Relaxed surfaces of TiKZr2N4 (R-3m)

Miller indices refer to the conventional cell with roughly a = 3.2 Å, c = 34.2 Å. A slab's termination, or an adsorbate's site, needn't be the most stable one. Unless it was free, the lattice is the bulk crystal's, which may come from another functional.

A (01-18) slab (5 K, 20 N, 5 Ti and 10 Zr atoms), relaxed in r2SCAN:
40
Lattice="3.2163 0 0 0 13.7316 0 0 0 25.669" pbc="T T F"
K 1.608 5.461 7.619
N 0 2.959 7.706
Zr 1.608 1.758 8.015
N 0 13.567 8.259
N 0 7.808 8.404
Zr 1.608 9.174 8.478
N 0 10.789 8.464
Ti 1.608 12.226 8.541
N 1.608 1.646 10.129
K 0 3.939 10.322
Zr 0 0.331 10.452
N 1.608 12.271 10.476
Zr 0 7.476 10.56
N 1.608 9.22 10.616
Ti 0 10.695 10.662
N 1.608 6.143 10.752
N 0 0.08 12.556
K 1.608 2.346 12.834
Ti 1.608 9.212 12.834
N 0 10.743 12.787
Zr 1.608 12.455 12.786
Zr 1.608 5.969 12.883
N 0 7.68 12.882
N 0 4.611 13.113
N 1.608 12.28 14.917
Ti 0 7.728 15.007
N 1.608 9.203 15.053
Zr 0 10.947 15.109
Zr 0 4.361 15.217
N 1.608 6.152 15.193
K 0 0.753 15.347
N 1.608 3.045 15.54
Ti 1.608 6.198 17.128
N 0 7.634 17.205
Zr 1.608 9.249 17.191
N 0 10.615 17.265
N 0 4.856 17.41
Zr 1.608 2.934 17.654
N 0 1.732 17.963
K 1.608 12.963 18.05

A (0001) slab (2 K, 8 N, 2 Ti and 4 Zr atoms), relaxed in r2SCAN:
16
Lattice="3.2163 0 0 0 5.5707 0 0 0 27.1093" pbc="T T F"
K 0 5.495 7.918
N 1.608 0.901 9.899
N 0 3.743 9.956
Zr 0 1.872 10.843
Zr 1.608 4.636 10.935
N 0 0.009 12.396
N 1.608 2.775 12.374
Ti 1.608 0.928 13.555
Ti 0 3.714 13.555
N 0 1.848 14.713
N 1.608 4.652 14.735
Zr 1.608 2.792 16.175
Zr 0 5.556 16.267
N 1.608 0.956 17.21
N 0 3.685 17.153
K 0 1.932 19.191
